Relaxed crystal structures

ZnGa2SnAs2P2 (C2), relaxed in r2SCAN+rVV10:
{"group": "C2", "cell": {"a": 7.97, "b": 11.271, "c": 5.637, "beta": 134.93}, "sites": [["Ga", "2a", 0, 0, 0], ["Sn", "2a", 0, 0.4963, 0], ["Ga", "2b", 0, 0.741, 0.5], ["Zn", "2b", 0, 0.2369, 0.5], ["P", "4c", 0.2409, 0.1254, 0.0027], ["As", "4c", 0.2383, 0.8628, 0.4728]]}

Mg2Sn2P2Te (R-3m), relaxed in r2SCAN+rVV10:
{"group": "R-3m", "cell": {"a": 4.323, "c": 31.82}, "sites": [["Te", "3a", 0, 0, 0], ["Sn", "6c", 0, 0, 0.3931], ["P", "6c", 0, 0, 0.219], ["Mg", "6c", 0, 0, 0.1365]]}

ZnInGaSnAs2P2 (P1), relaxed in r2SCAN+rVV10:
{"group": "P1", "cell": {"a": 5.757, "b": 5.756, "c": 7.039, "alpha": 65.86, "beta": 65.65, "gamma": 90}, "sites": [["Zn", "1a", 0.01, 0, 0], ["Sn", "1a", 0.484, 0.4993, 0.0002], ["Ga", "1a", 0.7399, 0.2364, 0.5], ["In", "1a", 0.2394, 0.7585, 0.5003], ["P", "1a", 0.0939, 0.1274, 0.2491], ["As", "1a", 0.6436, 0.6239, 0.2489], ["P", "1a", 0.3693, 0.895, 0.7508], ["As", "1a", 0.865, 0.3448, 0.7518]]}

ZnInGaSnAs2P2 (P-421m), relaxed in r2SCAN+rVV10:
{"group": "P-42_1m", "cell": {"a": 5.746, "c": 11.54}, "sites": [["Ga", "2a", 0, 0, 0], ["In", "2b", 0, 0, 0.5], ["Zn", "2c", 0, 0.5, 0.2527], ["Sn", "2c", 0, 0.5, 0.753], ["As", "4e", 0.2356, 0.7356, 0.1202], ["P", "4e", 0.2588, 0.7588, 0.6316]]}

HgGa2SnAsP3 (Cm), relaxed in r2SCAN+rVV10:
{"group": "Cm", "cell": {"a": 8.04, "b": 8.062, "c": 6.981, "beta": 125.3}, "sites": [["Hg", "2a", 0.9925, 0, 0.995], ["Sn", "2a", 0.5143, 0, 1.0066], ["Ga", "4b", 0.5156, 0.2554, 0.5113], ["As", "2a", 0.3918, 0, 0.2759], ["P", "2a", 0.8959, 0, 0.2789], ["P", "4b", 0.879, 0.2529, 0.7378]]}

CdZnIn2Ga2Sn2As4P4 (P1), no spin, relaxed in r2SCAN+rVV10:
{"group": "P1", "cell": {"a": 11.641, "b": 5.819, "c": 7.103, "alpha": 65.7, "beta": 65.64, "gamma": 90}, "sites": [["Zn", "1a", 0.005, 0, 0], ["Cd", "1a", 0.5051, 0.0029, -0.0004], ["Sn", "1a", 0.2377, 0.5014, -0.0002], ["Sn", "1a", 0.7467, 0.4999, 0.0003], ["Ga", "1a", 0.3664, 0.2366, 0.5042], ["Ga", "1a", 0.8744, 0.2378, 0.496], ["In", "1a", 0.1166, 0.7578, 0.504], ["In", "1a", 0.6239, 0.7613, 0.4957], ["P", "1a", 0.0478, 0.1262, 0.2466], ["As", "1a", 0.8242, 0.6237, 0.2483], ["P", "1a", 0.1826, 0.8956, 0.7514], ["As", "1a", 0.9326, 0.3419, 0.7534], ["P", "1a", 0.5505, 0.1396, 0.2624], ["As", "1a", 0.3107, 0.6084, 0.2588], ["P", "1a", 0.6961, 0.8885, 0.7392], ["As", "1a", 0.4283, 0.3691, 0.7398]]}

HgZnIn2Ga2Sn2As2P6 (P1), relaxed in r2SCAN+rVV10:
{"group": "P1", "cell": {"a": 11.539, "b": 5.771, "c": 7.035, "alpha": 65.79, "beta": 65.7, "gamma": 90.02}, "sites": [["Zn", "1a", 0.005, 0, 0], ["Hg", "1a", 0.4946, 0.0084, -0.0007], ["Sn", "1a", 0.2419, 0.5047, 0.0003], ["Sn", "1a", 0.7445, 0.5012, -0.0003], ["Ga", "1a", 0.3666, 0.2543, 0.5031], ["Ga", "1a", 0.8726, 0.2368, 0.497], ["In", "1a", 0.1215, 0.7569, 0.4993], ["In", "1a", 0.6179, 0.7568, 0.5001], ["P", "1a", 0.05, 0.1282, 0.2458], ["As", "1a", 0.8219, 0.625, 0.2502], ["P", "1a", 0.1856, 0.9001, 0.7492], ["As", "1a", 0.9329, 0.3441, 0.7521], ["P", "1a", 0.5462, 0.1416, 0.2627], ["P", "1a", 0.3106, 0.6092, 0.2577], ["P", "1a", 0.6905, 0.8911, 0.7424], ["P", "1a", 0.4254, 0.3755, 0.74]]}
